Monoclinic Ni2CuAuTe8 from first principles

Ni2CuAuTe8 was modelled from NiAuTe4 (P2/m; itself a constructed crystal) by replacing 50% of the Au by Cu in an ordered pattern.

Structure relaxed by r2SCAN in the program VASP. Relaxed separately: PBEsol (VASP) and the machine-learned potential MACE-MPA-0.

Computing times, on virtual CPUs of a shared Intel Xeon server
Method | k-points | One run
r2SCAN (VASP) | 5×5×5 | not given
r2SCAN (GPAW) | 5×5×5 | 20 min on 8 CPUs
PBEsol (VASP) | 5×5×5 | not given
mBEEF (VASP) | 5×5×5 | not given
MACE-MPA-0 | n/a | under 1 s on 1 CPU
PBEsol+DMFT (w2dynamics) | 6×6×6 | not given
One run is the wall time to compute the 12-atom cell from scratch, at fixed geometry with those k-points, plus any analysis of its bands, orbitals and charges, which differs between methods. DMFT's k-points and times are for primitive cells, which can have fewer atoms, and one run covers its bands and all the iterations of its loop.

The properties listed below are for a state with no moment on Ni. The density of states is a broadened average over interpolated bands, and can be 20% or more from the value at the Fermi level itself.

Property | Method and value
Formation energy (eV/atom) | r2SCAN gives −0.119, PBEsol gives −0.152, MACE-MPA-0 gives −0.154
Volume per atom (Å³) | r2SCAN gives 24.93, PBEsol gives 23.03, MACE-MPA-0 gives 25.06
Bulk modulus (GPa) | MACE-MPA-0 gives 22
Density of states within 0.4 eV of E_F (states/eV per atom) | r2SCAN gives 0.52, PBEsol gives 0.57

It has no band gap in r2SCAN, and the states at the Fermi level are mainly Te p and Ni d. Dynamical mean-field theory (PBEsol+DMFT in w2dynamics; U = 8.5 eV and J = 0.93 eV on Ni d; a static U of 2 eV on Te p) describes the paramagnet at 600 K. Such results depend on U and J, and some true Mott insulators stay metals. The paramagnet is a Fermi liquid. It has a mass enhancement of 1.1 and no large unscreened d moment.

At 0 K, MACE-MPA-0 finds no imaginary vibration in a supercell of 48 atoms. Its r2SCAN energy of mixing from NiAuTe4 and NiCuTe4 in the P2/m structure is +4 meV/atom.

The crystal is monoclinic (C2/m). Its primitive cell in fractional coordinates:
a, b, c = 6.605, 6.605, 8.17 Å; α, β, γ = 107.4°, 106.39°, 106.32°
Ni 0 0 0
Ni 0.5 0.5 0
Te 0.5535 0.7851 0.321
Te 0.036 0.2676 0.321
Te 0.4465 0.2149 0.679
Te 0.964 0.7324 0.679
Te 0.0474 0.327 0.8744
Te 0.5479 0.8269 0.8747
Te 0.4521 0.1731 0.1253
Te 0.9526 0.673 0.1256
Cu 0 0 0.5
Au 0.5 0.5 0.5